Relaxed crystal structures

Co7PN (F-43m), relaxed in PBE:
{"group": "F-43m", "cell": {"a": 7.186}, "sites": [["P", "4a", 0, 0, 0], ["Co", "4b", 0.5, 0.5, 0.5], ["N", "4c", 0.25, 0.25, 0.25], ["Co", "24g", 0.993, 0.25, 0.25]]}
